Relaxed structures from a DFT study of these cases:
- the reaction GaCl3* + TMEDA(g) → GaCl3(TMEDA)* (TMEDA = tetramethylethylenediamine) at a top Ga atom (originally bonded to 3 O) on bare β-Ga2O3(010)
- the reaction GaCl3(TMEDA)* + 3 H* (on O) → Ga vacancy holding 3 H + GaCl3(TMEDA)(g) (TMEDA = tetramethylethylenediamine) at a top Ga atom (originally bonded to 3 O) on bare β-Ga2O3(010)
- the reaction Ga* + 3 HCl(g) + TMEDA(g) → Ga vacancy holding 3 H + GaCl3(TMEDA)(g) (TMEDA = tetramethylethylenediamine) at a top Ga atom (originally bonded to 3 O) on bare β-Ga2O3(010)
- the etch reaction 1/2 Ga2O3(s) + 3 HCl(g) + TMEDA(g) → GaCl3(TMEDA)(g) + 1.5 H2O(g) (TMEDA = tetramethylethylenediamine) of bulk Ga2O3 (C2/m)
- a top Ga atom (originally bonded to 3 O) carrying 3 Cl (the surface has 3 H on its O atoms) on bare β-Ga2O3(010)
- a top Ga atom (originally bonded to 3 O) carrying 3 Cl and 1 TMEDA (the surface has 3 H on its O atoms; TMEDA = tetramethylethylenediamine) on bare β-Ga2O3(010)

They can include metastable forms and reference structures, such as a clean host or a free molecule. Learned potentials proposed many of the starting structures, and made any amorphous part.

A slab (C6Cl3Ga48H19N2O72), relaxed in r2SCAN+rVV10 with the first 40 atoms held:
150
Lattice="11.595 0 0 -2.9132 11.8541 0 0 0 27.5" pbc="T T F"
O 1.456 0.069 6.014
O 7.253 0.069 6.014
O 1.499 3.641 6.036
O 7.296 3.641 6.036
O 4.134 3.983 6
O 9.931 3.983 6
O -1.263 7.878 6
O 4.535 7.878 6
O 1.372 8.219 6.035
O 7.17 8.219 6.035
O 1.416 11.791 6.014
O 7.213 11.791 6.014
Ga 1.415 1.8 6.404
Ga 7.213 1.8 6.404
Ga -0.049 4.481 6.366
Ga 5.748 4.481 6.366
Ga 2.92 7.38 6.366
Ga 8.718 7.38 6.366
Ga 1.456 10.06 6.404
Ga 7.253 10.06 6.404
Ga 4.34 0.983 7.488
Ga 10.137 0.983 7.488
Ga 3.006 4.064 7.471
Ga 8.803 4.064 7.471
Ga -0.135 7.796 7.471
Ga 5.663 7.796 7.471
Ga -1.469 10.877 7.488
Ga 4.329 10.877 7.488
O 0.099 5.854 7.574
O 5.896 5.854 7.574
O 2.772 6.006 7.574
O 8.57 6.006 7.574
O 0.068 2.008 7.723
O 5.866 2.008 7.723
O 2.818 2.07 7.684
O 8.616 2.07 7.684
O 0.053 9.79 7.684
O 5.85 9.79 7.684
O 2.803 9.852 7.722
O 8.6 9.852 7.722
O 4.189 4.101 9.04
O -1.35 7.783 9.025
O 4.449 7.79 9.047
O 1.509 0 9.09
O 4.302 0.011 9.117
O 10.107 0.004 9.115
O 1.553 3.883 9.118
O 7.352 3.885 9.13
O 9.974 4.109 9.05
O 1.291 7.988 9.12
O 7.095 7.98 9.144
O 4.361 11.822 9.127
Ga 0.005 4.919 9.19
Ga 5.811 4.935 9.195
Ga 2.836 6.932 9.186
Ga 8.631 6.922 9.199
Ga 1.569 9.967 9.206
Ga 7.328 9.961 9.247
Ga 1.321 1.899 9.26
Ga 7.138 1.885 9.276
Ga 2.992 4.009 10.509
Ga 8.798 4 10.538
Ga -0.189 7.816 10.485
Ga 5.609 7.87 10.53
Ga 4.317 1.047 10.64
O 2.775 2.07 10.613
O 8.601 2.062 10.601
O 0.105 9.783 10.643
O 5.894 9.763 10.627
Ga -1.403 10.914 10.639
Ga 10.093 0.984 10.674
O 0.119 1.844 10.747
O 0.059 5.949 10.691
O 2.848 5.94 10.704
O 8.597 5.945 10.734
O 5.851 5.972 10.707
O 2.753 9.949 10.737
O 8.632 9.944 10.681
Ga 4.376 10.816 10.666
O 5.925 1.893 10.757
O 4.217 3.949 11.998
O 10.039 3.988 12.043
O -1.349 7.893 12.045
O 7.264 3.824 12.1
O 1.434 3.884 12.105
O 1.486 8.011 12.146
Ga 1.42 9.956 12.109
O 1.566 0.001 12.228
O 7.324 0.046 12.193
Ga 5.761 4.898 12.249
O 4.529 7.904 12.171
O 1.347 11.841 12.216
O 7.112 11.776 12.249
Ga -0.044 5 12.312
Ga 2.969 6.895 12.297
Ga 1.116 1.924 12.408
Ga 8.722 6.878 12.354
O 7.28 8.139 12.397
Ga 7.824 10.01 12.357
Ga 6.892 1.919 12.47
H 4.272 11.382 13.006
Ga 2.903 4.124 13.321
Ga 0.001 7.766 13.338
Ga 8.707 4.064 13.36
Ga 5.829 7.549 13.463
Ga 4.062 1.132 13.683
Ga 9.948 1.091 13.733
O 8.502 2.254 13.695
O 2.682 2.354 13.718
O 0.237 9.586 13.664
O -0.041 1.847 13.829
O 2.921 5.85 13.778
O 5.818 5.81 13.789
O 8.683 5.8 13.802
O 0.038 6.051 13.794
Ga -1.183 10.799 13.765
O 5.669 1.862 13.855
O 8.814 9.999 13.899
Cl 3.443 10.036 14.367
O 2.812 0.087 14.872
O 5.983 8.677 14.936
H 2.262 0.848 15.128
H 6.915 8.818 15.177
H 2.628 7.23 15.305
Cl 6.447 11.736 15.557
H 1.785 8.678 15.907
H 2.441 11.795 15.943
H 6.831 0.887 16.15
C 2.344 7.792 16.195
Ga 4.867 9.659 16.186
H 4.574 6.446 16.252
C 6.057 0.328 16.672
H 1.719 7.143 16.817
N 3.563 8.15 16.969
C 4.301 6.884 17.213
H 1.841 10.193 17.297
H 5.533 0.983 17.375
N 3.748 11.051 17.421
H 3.649 6.188 17.749
H 5.196 7.087 17.792
Cl 6.473 9.298 17.755
C 2.674 10.199 18
H 8.326 0.306 18.075
C 3.167 8.785 18.251
C 4.568 11.632 18.51
H 2.377 8.192 18.725
H 4.04 8.787 18.905
H 2.315 10.646 18.932
H 6.859 0.475 19.078
H 4.946 10.85 19.161

A molecule (C6Cl3GaH16N2), relaxed in r2SCAN+rVV10:
28
C6Cl3GaH16N2
Ga -0.808 -0.162 -1.909
Cl 1.148 0.191 -2.746
Cl -1.598 -2.102 -1.41
Cl -2.212 0.85 -3.249
N -1.049 1.01 -0.212
C -0.492 2.349 -0.516
C -2.51 1.146 0.022
C -0.457 0.463 1.047
C 1.001 0.057 0.969
N 1.196 -1.18 0.237
C 0.758 -2.342 0.997
C 2.593 -1.344 -0.137
H -0.686 3.024 0.322
H 0.577 2.275 -0.699
H -0.973 2.728 -1.416
H -2.942 0.155 0.158
H -2.969 1.62 -0.84
H -2.676 1.749 0.918
H -1.069 -0.394 1.328
H -0.588 1.23 1.819
H 1.381 -0.013 2.007
H 1.587 0.838 0.48
H 0.883 -3.234 0.385
H 1.34 -2.463 1.927
H -0.299 -2.274 1.248
H 3.246 -1.449 0.746
H 2.698 -2.238 -0.751
H 2.922 -0.49 -0.725

A molecule (C6Cl3GaH16N2), relaxed in r2SCAN+rVV10:
28
C6Cl3GaH16N2
Ga -0.634 -0.347 -1.576
Cl -1.077 1.057 -3.268
Cl 1.075 -1.464 -2.383
Cl -2.63 -1.248 -1.433
N -0.245 -1.336 0.529
C -1.369 -1.153 1.462
C 0.033 -2.775 0.416
C 0.946 -0.615 0.984
C 0.676 0.872 0.931
N 0.256 1.286 -0.432
C 1.451 1.712 -1.202
C -0.684 2.425 -0.336
H -1.051 -1.375 2.489
H -1.762 -0.14 1.417
H -2.173 -1.823 1.175
H 0.91 -2.93 -0.204
H -0.822 -3.259 -0.053
H 0.197 -3.21 1.41
H 1.768 -0.885 0.319
H 1.222 -0.905 2.008
H 1.565 1.436 1.227
H -0.119 1.135 1.628
H 1.154 1.926 -2.225
H 1.878 2.605 -0.736
H 2.183 0.908 -1.209
H -0.221 3.239 0.232
H -0.935 2.761 -1.338
H -1.596 2.103 0.167
